Relaxed crystal structures

Cu2MoO3 (Immm), relaxed in r2SCAN:
{"group": "Immm", "cell": {"a": 2.748, "b": 3.136, "c": 16.085}, "sites": [["Cu", "4i", 0, 0, 0.2022], ["Mo", "2b", 0, 0.5, 0.5], ["O", "2d", 0.5, 0, 0.5], ["O", "4j", 0.5, 0, 0.114]]}

Cu2MoO3 (C2/m), relaxed in r2SCAN:
{"group": "C2/m", "cell": {"a": 5.308, "b": 8.724, "c": 6.402, "beta": 110.25}, "sites": [["Mo", "4g", 0, 0.3547, 0], ["Cu", "2a", 0, 0, 0], ["Cu", "2d", 0.5, 0, 0.5], ["Cu", "4h", 0.5, 0.3142, 0.5], ["O", "4i", 0.4093, 0, 0.204], ["O", "8j", 0.3856, 0.3168, 0.1892]]}

Cu2MoO3 (Cm), relaxed in r2SCAN:
{"group": "Cm", "cell": {"a": 15.098, "b": 8.884, "c": 12.158, "beta": 90.03}, "sites": [["Cu", "2a", 0, 0, 0], ["Cu", "2a", 0.0017, 0, 0.4944], ["Cu", "2a", 0.0943, 0, 0.747], ["Cu", "2a", 0.2229, 0, 0.2391], ["Cu", "2a", 0.4336, 0, 0.7284], ["Cu", "2a", 0.5616, 0, 0.2268], ["Cu", "2a", 0.7695, 0, 0.7264], ["Cu", "2a", 0.8993, 0, 0.2307], ["Cu", "4b", 0.05, 0.1866, 0.2325], ["Cu", "4b", 0.104, 0.3429, 0.7256], ["Cu", "4b", 0.1547, 0.1574, 0.485], ["Cu", "4b", 0.1568, 0.1579, 0.9854], ["Cu", "4b", 0.2125, 0.3166, 0.2242], ["Cu", "4b", 0.2689, 0.1675, 0.7305], ["Cu", "4b", 0.3797, 0.1853, 0.2284], ["Cu", "4b", 0.4353, 0.3176, 0.7287], ["Mo", "2a", 0.3353, 0, 0.9863], ["Mo", "2a", 0.3359, 0, 0.4772], ["Mo", "2a", 0.6745, 0, 0.9753], ["Mo", "2a", 0.6782, 0, 0.4727], ["Mo", "4b", 0.3224, 0.3558, 0.9774], ["Mo", "4b", 0.3226, 0.3547, 0.477], ["Mo", "4b", 0.4884, 0.1436, 0.9797], ["Mo", "4b", 0.4893, 0.1435, 0.4751], ["O", "2a", 0.0957, 0, 0.5979], ["O", "2a", 0.1006, 0, 0.8995], ["O", "2a", 0.2175, 0, 0.3928], ["O", "2a", 0.2317, 0, 0.0884], ["O", "2a", 0.4325, 0, 0.8698], ["O", "2a", 0.4366, 0, 0.5867], ["O", "2a", 0.5605, 0, 0.0774], ["O", "2a", 0.5613, 0, 0.3763], ["O", "2a", 0.7733, 0, 0.5869], ["O", "2a", 0.7741, 0, 0.8658], ["O", "2a", 0.8864, 0, 0.0796], ["O", "2a", 0.8904, 0, 0.3813], ["O", "4b", 0.047, 0.1908, 0.0769], ["O", "4b", 0.0495, 0.1857, 0.3879], ["O", "4b", 0.1014, 0.3526, 0.8813], ["O", "4b", 0.1061, 0.3468, 0.5681], ["O", "4b", 0.2156, 0.3331, 0.0749], ["O", "4b", 0.2236, 0.3439, 0.3709], ["O", "4b", 0.2719, 0.171, 0.8907], ["O", "4b", 0.2729, 0.1729, 0.5697], ["O", "4b", 0.3783, 0.1804, 0.3791], ["O", "4b", 0.3792, 0.1843, 0.0778], ["O", "4b", 0.4312, 0.3144, 0.8837], ["O", "4b", 0.432, 0.317, 0.572]]}

Cu2MoO3 (P4mm), relaxed in r2SCAN:
{"group": "P4mm", "cell": {"a": 3.733, "c": 73.684}, "sites": [["Mo", "1a", 0, 0, 0.0041], ["Mo", "1a", 0, 0, 0.062], ["Mo", "1a", 0, 0, 0.1181], ["Mo", "1a", 0, 0, 0.1734], ["Mo", "1a", 0, 0, 0.2282], ["Mo", "1a", 0, 0, 0.282], ["Mo", "1a", 0, 0, 0.3344], ["Mo", "1a", 0, 0, 0.385], ["Mo", "1a", 0, 0, 0.4366], ["Mo", "1a", 0, 0, 0.49], ["Mo", "1a", 0, 0, 0.5445], ["Mo", "1a", 0, 0, 0.5998], ["Mo", "1a", 0, 0, 0.6559], ["O", "1a", 0, 0, 0.0268], ["O", "1a", 0, 0, 0.0849], ["O", "1a", 0, 0, 0.1411], ["O", "1a", 0, 0, 0.1965], ["O", "1a", 0, 0, 0.2515], ["O", "1a", 0, 0, 0.3056], ["O", "1a", 0, 0, 0.3592], ["O", "1a", 0, 0, 0.4128], ["O", "1a", 0, 0, 0.4666], ["O", "1a", 0, 0, 0.5214], ["O", "1a", 0, 0, 0.5768], ["O", "1a", 0, 0, 0.633], ["O", "1a", 0, 0, 0.689], ["O", "2c", 0.5, 0, -0.0029], ["O", "2c", 0.5, 0, 0.0568], ["O", "2c", 0.5, 0, 0.1135], ["O", "2c", 0.5, 0, 0.1691], ["O", "2c", 0.5, 0, 0.2241], ["O", "2c", 0.5, 0, 0.2786], ["O", "2c", 0.5, 0, 0.3329], ["O", "2c", 0.5, 0, 0.3856], ["O", "2c", 0.5, 0, 0.4396], ["O", "2c", 0.5, 0, 0.4939], ["O", "2c", 0.5, 0, 0.5488], ["O", "2c", 0.5, 0, 0.6044], ["O", "2c", 0.5, 0, 0.6613], ["Cu", "2c", 0.5, 0, 0.6972], ["Cu", "1a", 0, 0, 0.7219], ["Cu", "1b", 0.5, 0.5, 0.7213], ["Cu", "2c", 0.5, 0, 0.7441], ["Cu", "1a", 0, 0, 0.7667], ["Cu", "1b", 0.5, 0.5, 0.7668], ["Cu", "2c", 0.5, 0, 0.7893], ["Cu", "1a", 0, 0, 0.8119], ["Cu", "1b", 0.5, 0.5, 0.8119], ["Cu", "2c", 0.5, 0, 0.8344], ["Cu", "1a", 0, 0, 0.857], ["Cu", "1b", 0.5, 0.5, 0.857], ["Cu", "2c", 0.5, 0, 0.8796], ["Cu", "1a", 0, 0, 0.9022], ["Cu", "1b", 0.5, 0.5, 0.9022], ["Cu", "2c", 0.5, 0, 0.9247], ["Cu", "1a", 0, 0, 0.9474], ["Cu", "1b", 0.5, 0.5, 0.9473], ["Cu", "2c", 0.5, 0, 0.9697]]}

Cu2MoO3 (P21/m), relaxed in r2SCAN:
{"group": "P2_1/m", "cell": {"a": 3.799, "b": 3.68, "c": 65.728, "beta": 88.12}, "sites": [["Mo", "2e", 0.2964, 0.25, 0.0792], ["Mo", "2e", 0.204, 0.75, 0.0336], ["Mo", "2e", 0.6144, 0.25, 0.1919], ["Mo", "2e", 0.7581, 0.75, 0.1464], ["Mo", "2e", 0.1224, 0.25, 0.3043], ["Mo", "2e", 0.0873, 0.75, 0.2595], ["O", "2e", 0.2373, 0.75, 0.071], ["O", "2e", 0.2631, 0.25, 0.0418], ["O", "2e", 0.757, 0.25, 0.075], ["O", "2e", 0.7434, 0.75, 0.0378], ["O", "2e", 0.2539, 0.25, 0.1045], ["O", "2e", 0.2462, 0.75, 0.0083], ["O", "2e", 0.6826, 0.75, 0.1837], ["O", "2e", 0.69, 0.25, 0.1546], ["O", "2e", 0.1584, 0.25, 0.1878], ["O", "2e", 0.2141, 0.75, 0.1506], ["O", "2e", 0.6281, 0.25, 0.2173], ["O", "2e", 0.7446, 0.75, 0.1211], ["O", "2e", 0.1017, 0.75, 0.2969], ["O", "2e", 0.1107, 0.25, 0.2691], ["O", "2e", 0.6013, 0.25, 0.302], ["O", "2e", 0.6081, 0.75, 0.2634], ["O", "2e", 0.085, 0.25, 0.3307], ["O", "2e", 0.1176, 0.75, 0.2342], ["Cu", "2e", 0.5784, 0.75, 0.3618], ["Cu", "2e", 1.0808, 0.25, 0.3599], ["Cu", "2e", 0.5646, 0.25, 0.3858], ["Cu", "2e", 1.0652, 0.75, 0.3857], ["Cu", "2e", 0.5508, 0.75, 0.4114], ["Cu", "2e", 1.05, 0.25, 0.4113], ["Cu", "2e", 0.5357, 0.25, 0.4366], ["Cu", "2e", 1.0364, 0.75, 0.4366], ["Cu", "2e", 0.5219, 0.75, 0.462], ["Cu", "2e", 1.0213, 0.25, 0.462], ["Cu", "2e", 0.507, 0.25, 0.4873], ["Cu", "2e", 1.0074, 0.75, 0.4873]]}

Cu2MoO3 (Pm), relaxed in r2SCAN:
{"group": "Pm", "cell": {"a": 3.808, "b": 3.707, "c": 72.695, "beta": 89.97}, "sites": [["Mo", "1a", 0.04, 0, 0.0041], ["Mo", "1a", 0.0155, 0, 0.0613], ["Mo", "1a", 0.0707, 0, 0.1164], ["Mo", "1a", -0.0028, 0, 0.1714], ["Mo", "1a", 0.072, 0, 0.2261], ["Mo", "1a", -0.0032, 0, 0.2806], ["Mo", "1a", 0.0674, 0, 0.334], ["Mo", "1a", 0.0014, 0, 0.3856], ["Mo", "1a", 0.0666, 0, 0.4372], ["Mo", "1a", -0.0053, 0, 0.4905], ["Mo", "1a", 0.0715, 0, 0.5449], ["Mo", "1a", -0.0066, 0, 0.5995], ["Mo", "1a", 0.0207, 0, 0.6543], ["O", "1a", 0.0389, 0, 0.0273], ["O", "1a", 0.029, 0, 0.0847], ["O", "1a", 0.0419, 0, 0.1399], ["O", "1a", 0.0272, 0, 0.1949], ["O", "1a", 0.0407, 0, 0.2497], ["O", "1a", 0.0298, 0, 0.3044], ["O", "1a", 0.0317, 0, 0.3585], ["O", "1a", 0.0314, 0, 0.4126], ["O", "1a", 0.029, 0, 0.4667], ["O", "1a", 0.0393, 0, 0.5212], ["O", "1a", 0.0252, 0, 0.5759], ["O", "1a", 0.0364, 0, 0.6307], ["O", "1a", 0.0452, 0, 0.6861], ["O", "1a", 0.5401, 0, -0.0021], ["O", "1a", 0.539, 0, 0.0573], ["O", "1a", 0.5257, 0, 0.1127], ["O", "1a", 0.543, 0, 0.1677], ["O", "1a", 0.5267, 0, 0.2227], ["O", "1a", 0.54, 0, 0.2775], ["O", "1a", 0.5252, 0, 0.3322], ["O", "1a", 0.5382, 0, 0.3856], ["O", "1a", 0.5247, 0, 0.4389], ["O", "1a", 0.5384, 0, 0.4935], ["O", "1a", 0.5257, 0, 0.5483], ["O", "1a", 0.5396, 0, 0.6031], ["O", "1a", 0.5426, 0, 0.6582], ["O", "1b", 0.0403, 0.5, -0.0031], ["O", "1b", 0.0403, 0.5, 0.0559], ["O", "1b", 0.0095, 0.5, 0.1121], ["O", "1b", 0.06, 0.5, 0.1671], ["O", "1b", 0.0105, 0.5, 0.2219], ["O", "1b", 0.0539, 0.5, 0.2765], ["O", "1b", 0.0042, 0.5, 0.3313], ["O", "1b", 0.0585, 0.5, 0.3856], ["O", "1b", 0.0034, 0.5, 0.4398], ["O", "1b", 0.0529, 0.5, 0.4945], ["O", "1b", 0.0092, 0.5, 0.549], ["O", "1b", 0.0568, 0.5, 0.6036], ["O", "1b", 0.0441, 0.5, 0.6594], ["Cu", "1a", 0.5442, 0, 0.6961], ["Cu", "1b", 0.0444, 0.5, 0.6961], ["Cu", "1a", 0.0436, 0, 0.7203], ["Cu", "1b", 0.544, 0.5, 0.7198], ["Cu", "1a", 0.5435, 0, 0.7426], ["Cu", "1b", 0.0437, 0.5, 0.7427], ["Cu", "1a", 0.0433, 0, 0.7654], ["Cu", "1b", 0.5434, 0.5, 0.7655], ["Cu", "1a", 0.5431, 0, 0.7882], ["Cu", "1b", 0.0431, 0.5, 0.7882], ["Cu", "1a", 0.0429, 0, 0.8109], ["Cu", "1b", 0.5429, 0.5, 0.8109], ["Cu", "1a", 0.5426, 0, 0.8336], ["Cu", "1b", 0.0426, 0.5, 0.8336], ["Cu", "1a", 0.0423, 0, 0.8562], ["Cu", "1b", 0.5423, 0.5, 0.8563], ["Cu", "1a", 0.5421, 0, 0.879], ["Cu", "1b", 0.0421, 0.5, 0.879], ["Cu", "1a", 0.0418, 0, 0.9017], ["Cu", "1b", 0.5418, 0.5, 0.9017], ["Cu", "1a", 0.5415, 0, 0.9243], ["Cu", "1b", 0.0415, 0.5, 0.9243], ["Cu", "1a", 0.0412, 0, 0.9472], ["Cu", "1b", 0.5413, 0.5, 0.9471], ["Cu", "1a", 0.541, 0, 0.9699], ["Cu", "1b", 0.041, 0.5, 0.9694]]}

Cu2MoO3 (P3), relaxed in r2SCAN:
{"group": "P3", "cell": {"a": 5.17, "c": 41.397}, "sites": [["Mo", "1a", 0, 0, 0.011], ["Mo", "1b", "1/3", "2/3", 0.0614], ["Mo", "1c", "2/3", "1/3", 0.1157], ["Mo", "1a", 0, 0, 0.17], ["Mo", "1b", "1/3", "2/3", 0.2242], ["Mo", "1c", "2/3", "1/3", 0.2778], ["Mo", "1a", 0, 0, 0.3299], ["Mo", "1b", "1/3", "2/3", 0.3804], ["Mo", "1c", "2/3", "1/3", 0.4309], ["Mo", "1a", 0, 0, 0.4831], ["Mo", "1b", "1/3", "2/3", 0.5366], ["Mo", "1c", "2/3", "1/3", 0.5867], ["O", "3d", 0.0671, 0.349, 0.0256], ["O", "3d", 0.5916, -0.0001, 0.0807], ["O", "3d", 0.7454, 0.6673, 0.135], ["O", "3d", 0.2556, 0.3339, 0.1894], ["O", "3d", 0.4101, -0.0006, 0.244], ["O", "3d", 0.9188, 0.6641, 0.2988], ["O", "3d", 0.0861, 0.3316, 0.3534], ["O", "3d", 0.5807, 0.0019, 0.4075], ["O", "3d", 0.748, 0.6693, 0.462], ["O", "3d", 0.2593, 0.3347, 0.5166], ["O", "3d", 0.3863, 0.9846, 0.5717], ["O", "1c", "2/3", "1/3", 0.6289], ["O", "1a", 0, 0, 0.9685], ["O", "1a", 0, 0, 0.6505], ["Cu", "1c", "2/3", "1/3", 0.6753], ["Cu", "3d", 0.1747, 0.3494, 0.6745], ["Cu", "1b", "1/3", "2/3", 0.7231], ["Cu", "3d", 0.8321, 0.6643, 0.724], ["Cu", "1a", 0, 0, 0.7728], ["Cu", "3d", 0.4993, -0.0014, 0.7728], ["Cu", "1c", "2/3", "1/3", 0.822], ["Cu", "3d", 0.1666, 0.3332, 0.8218], ["Cu", "1b", "1/3", "2/3", 0.8703], ["Cu", "3d", 0.8354, 0.6708, 0.8709], ["Cu", "1a", 0, 0, 0.9218], ["Cu", "3d", 0.5002, 0.0002, 0.9182]]}

Cu2MoO3 (P21/m), no spin, relaxed in r2SCAN:
{"group": "P2_1/m", "cell": {"a": 3.793, "b": 3.729, "c": 32.291, "beta": 89.8}, "sites": [["Mo", "2e", 0.0079, 0.25, 0.0435], ["Mo", "2e", -0.0301, 0.25, 0.162], ["Mo", "2e", 0.0356, 0.25, 0.2773], ["O", "2e", -0.0028, 0.25, 0.0973], ["O", "2e", -0.0031, 0.25, 0.2202], ["O", "2e", -0.0086, 0.25, 0.3419], ["O", "2e", 0.5011, 0.25, 0.0401], ["O", "2e", 0.5032, 0.25, 0.1606], ["O", "2e", 0.4972, 0.25, 0.2804], ["O", "2e", 0.0011, 0.75, 0.0269], ["O", "2e", 0.0219, 0.75, 0.1591], ["O", "2e", -0.0205, 0.75, 0.2809], ["Cu", "2e", 0.502, 0.25, 0.3713], ["Cu", "2e", 0.0038, 0.75, 0.3709], ["Cu", "2e", 0.0033, 0.25, 0.4239], ["Cu", "2e", 0.5016, 0.75, 0.4231], ["Cu", "2e", 0.5018, 0.25, 0.4743], ["Cu", "2e", -0.0002, 0.75, 0.4745]]}

Cu2MoO3 (P3), no spin, relaxed in r2SCAN:
{"group": "P3", "cell": {"a": 5.22, "c": 21.752}, "sites": [["Mo", "1a", 0, 0, 0.0207], ["Mo", "1b", "1/3", "2/3", 0.1149], ["Mo", "1c", "2/3", "1/3", 0.2119], ["Mo", "1a", 0, 0, 0.3061], ["Mo", "1b", "1/3", "2/3", 0.4028], ["Mo", "1c", "2/3", "1/3", 0.4967], ["O", "3d", 0.0687, 0.3459, 0.0489], ["O", "3d", 0.578, -0.0044, 0.1554], ["O", "3d", 0.7619, 0.6664, 0.2586], ["O", "3d", 0.247, 0.3375, 0.3615], ["O", "3d", 0.3922, 0.9875, 0.4676], ["O", "1c", "2/3", "1/3", 0.577], ["O", "1a", 0, 0, 0.9399], ["O", "1a", 0, 0, 0.6181], ["Cu", "1c", "2/3", "1/3", 0.6652], ["Cu", "3d", 0.1746, 0.3492, 0.6633], ["Cu", "1b", "1/3", "2/3", 0.7548], ["Cu", "3d", 0.8335, 0.6669, 0.7567], ["Cu", "1a", 0, 0, 0.851], ["Cu", "3d", 0.4993, -0.0016, 0.8462]]}

Cu2MoO3 (P-1), relaxed in r2SCAN:
{"group": "P-1", "cell": {"a": 3.777, "b": 3.784, "c": 65.253, "alpha": 89.89, "beta": 90.09, "gamma": 90.07}, "sites": [["Mo", "2i", 0.0036, 0.2491, 0.0216], ["Mo", "2i", -0.0281, 0.2802, 0.0826], ["Mo", "2i", 0.0364, 0.2128, 0.1424], ["Mo", "2i", -0.0281, 0.2822, 0.2008], ["Mo", "2i", 0.0349, 0.2116, 0.2578], ["Mo", "2i", -0.0426, 0.2948, 0.3157], ["O", "2i", 0.0013, 0.2503, 0.0477], ["O", "2i", -0.0064, 0.2578, 0.109], ["O", "2i", 0.0029, 0.2474, 0.1691], ["O", "2i", 0.0028, 0.2477, 0.229], ["O", "2i", 0.0004, 0.25, 0.2885], ["O", "2i", 0.0045, 0.2454, 0.3478], ["O", "2i", 0.5012, 0.2491, 0.0184], ["O", "2i", 0.4982, 0.2521, 0.0785], ["O", "2i", 0.4983, 0.2625, 0.1391], ["O", "2i", 0.5029, 0.2372, 0.1994], ["O", "2i", 0.5039, 0.2558, 0.2585], ["O", "2i", 0.4942, 0.2461, 0.3183], ["O", "2i", 0.0013, 0.7495, 0.0139], ["O", "2i", -0.002, 0.7522, 0.0785], ["O", "2i", -0.0107, 0.7527, 0.1391], ["O", "2i", 0.0126, 0.7478, 0.1994], ["O", "2i", -0.0049, 0.7461, 0.2585], ["O", "2i", 0.0036, 0.7562, 0.3183], ["Cu", "2i", 0.4975, 0.2541, 0.362], ["Cu", "2i", -0.0032, 0.7533, 0.362], ["Cu", "2i", -0.0038, 0.2546, 0.388], ["Cu", "2i", 0.4977, 0.753, 0.3875], ["Cu", "2i", 0.4973, 0.2525, 0.4126], ["Cu", "2i", -0.0019, 0.7534, 0.4126], ["Cu", "2i", -0.0017, 0.2522, 0.4375], ["Cu", "2i", 0.4985, 0.7519, 0.4376], ["Cu", "2i", 0.4991, 0.2512, 0.4625], ["Cu", "2i", -0.001, 0.7513, 0.4626], ["Cu", "2i", -0.0002, 0.2504, 0.4875], ["Cu", "2i", 0.4996, 0.7504, 0.4875]]}

Cu2MoO3 (P1), relaxed in r2SCAN:
{"group": "P1", "cell": {"a": 3.795, "b": 3.771, "c": 70.724, "alpha": 91.51, "beta": 90.01, "gamma": 90.1}, "sites": [["Mo", "1a", 0.01, 0.259, 0.0199], ["Mo", "1a", -0.0272, 0.2965, 0.0767], ["Mo", "1a", 0.0387, 0.2724, 0.1319], ["Mo", "1a", -0.0465, 0.3758, 0.1866], ["Mo", "1a", 0.0298, 0.3414, 0.24], ["Mo", "1a", -0.0462, 0.426, 0.2926], ["Mo", "1a", 0.0483, 0.3723, 0.3464], ["O", "1a", -0.0021, 0.2715, 0.0439], ["O", "1a", -0.0103, 0.3019, 0.1011], ["O", "1a", 0.0005, 0.3195, 0.1563], ["O", "1a", -0.0082, 0.3547, 0.2115], ["O", "1a", -0.0066, 0.3815, 0.2667], ["O", "1a", 0.0006, 0.4029, 0.3215], ["O", "1a", -0.0029, 0.4331, 0.3762], ["O", "1a", 0.4974, 0.2575, 0.0171], ["O", "1a", 0.4937, 0.2886, 0.073], ["O", "1a", 0.4953, 0.3167, 0.1287], ["O", "1a", 0.4945, 0.3317, 0.1841], ["O", "1a", 0.4933, 0.3745, 0.2393], ["O", "1a", 0.4929, 0.3884, 0.2939], ["O", "1a", 0.5074, 0.4176, 0.349], ["O", "1a", -0.0019, 0.7553, 0.0125], ["O", "1a", -0.0093, 0.7871, 0.0726], ["O", "1a", -0.0142, 0.8095, 0.1285], ["O", "1a", 0.005, 0.8395, 0.184], ["O", "1a", -0.0174, 0.8672, 0.2394], ["O", "1a", 0.0032, 0.8959, 0.2939], ["O", "1a", -0.0034, 0.9097, 0.3492], ["Mo", "1a", -0.0246, 0.7394, 0.98], ["Mo", "1a", 0.0352, 0.6726, 0.9241], ["Mo", "1a", -0.0399, 0.7098, 0.8689], ["Mo", "1a", 0.0314, 0.6253, 0.8153], ["Mo", "1a", -0.0417, 0.6557, 0.7627], ["Mo", "1a", 0.0495, 0.5519, 0.7091], ["O", "1a", -0.0081, 0.7248, 0.9558], ["O", "1a", 0.0043, 0.6861, 0.8997], ["O", "1a", -0.0044, 0.6664, 0.8442], ["O", "1a", -0.0035, 0.6386, 0.7889], ["O", "1a", 0.0024, 0.6065, 0.734], ["O", "1a", -0.0014, 0.5825, 0.6793], ["O", "1a", 0.491, 0.7409, 0.9826], ["O", "1a", 0.4968, 0.7114, 0.9276], ["O", "1a", 0.5007, 0.6679, 0.8717], ["O", "1a", 0.4956, 0.6597, 0.8162], ["O", "1a", 0.4963, 0.6184, 0.7617], ["O", "1a", 0.5088, 0.5942, 0.7065], ["O", "1a", -0.0103, 0.2427, 0.987], ["O", "1a", -0.0088, 0.2075, 0.928], ["O", "1a", 0.0116, 0.1762, 0.8719], ["O", "1a", -0.0155, 0.1521, 0.8162], ["O", "1a", 0.0066, 0.1258, 0.7617], ["O", "1a", -0.0021, 0.0862, 0.7063], ["Cu", "1a", 0.5059, 0.4324, 0.3892], ["Cu", "1a", 0.0065, 0.933, 0.3891], ["Cu", "1a", 0.0083, 0.443, 0.4131], ["Cu", "1a", 0.5064, 0.9442, 0.4128], ["Cu", "1a", 0.5079, 0.4553, 0.4358], ["Cu", "1a", 0.0069, 0.9546, 0.4359], ["Cu", "1a", 0.0076, 0.4662, 0.4588], ["Cu", "1a", 0.5074, 0.9664, 0.4589], ["Cu", "1a", 0.5076, 0.4776, 0.4818], ["Cu", "1a", 0.0077, 0.9776, 0.4818], ["Cu", "1a", 0.0076, 0.489, 0.5048], ["Cu", "1a", 0.5079, 0.9889, 0.5048], ["Cu", "1a", 0.5077, 0.5002, 0.5277], ["Cu", "1a", 0.008, 0.0004, 0.5277], ["Cu", "1a", 0.0079, 0.5117, 0.5507], ["Cu", "1a", 0.5081, 0.0115, 0.5507], ["Cu", "1a", 0.5081, 0.5229, 0.5736], ["Cu", "1a", 0.0082, 0.0229, 0.5737], ["Cu", "1a", 0.0083, 0.5342, 0.5967], ["Cu", "1a", 0.5081, 0.0344, 0.5966], ["Cu", "1a", 0.5088, 0.546, 0.6196], ["Cu", "1a", 0.0078, 0.0452, 0.6196], ["Cu", "1a", 0.0094, 0.5561, 0.6423], ["Cu", "1a", 0.5076, 0.0576, 0.6427], ["Cu", "1a", 0.5072, 0.5691, 0.6663], ["Cu", "1a", 0.008, 0.0697, 0.6664]]}

Cu2MoO3 (P21), relaxed in r2SCAN:
{"group": "P2_1", "cell": {"a": 3.802, "b": 3.75, "c": 43.139, "beta": 90.11}, "sites": [["Cu", "2a", 0.0003, 0.0009, 0.0189], ["Cu", "2a", 0.0015, 0.0007, 0.0946], ["Cu", "2a", -0.0019, 0.001, 0.8667], ["Cu", "2a", 0.0019, 0.5007, 0.0567], ["Cu", "2a", 0.4967, 0.0014, 0.906], ["Cu", "2a", 0.4973, 0.5001, 0.8665], ["Cu", "2a", 0.4994, 0.001, 0.981], ["Cu", "2a", 0.4991, 0.5012, 0.9433], ["Mo", "2a", 0.4679, 0.0144, 0.6229], ["Mo", "2a", 0.462, 0.4796, 0.2903], ["Mo", "2a", 0.4829, 0.4882, 0.4674], ["Mo", "2a", 0.4563, 0.0277, 0.7966], ["O", "2a", 0.0026, 0.4941, 0.2001], ["O", "2a", -0.0007, 0.4986, 0.2903], ["O", "2a", 0.0064, 0.9827, 0.6197], ["O", "2a", 0.004, 0.9879, 0.5291], ["O", "2a", 0.479, 0.9896, 0.3817], ["O", "2a", 0.4872, 0.4944, 0.7096], ["O", "2a", 0.4972, 0.4908, 0.4276], ["O", "2a", 0.5022, -0.0056, 0.6641], ["O", "2a", 0.4987, 0.4977, 0.245], ["O", "2a", 0.4935, 0.4959, 0.1548], ["O", "2a", 0.5112, 0.501, 0.8004], ["O", "2a", 0.4952, 0.9883, 0.4796]]}
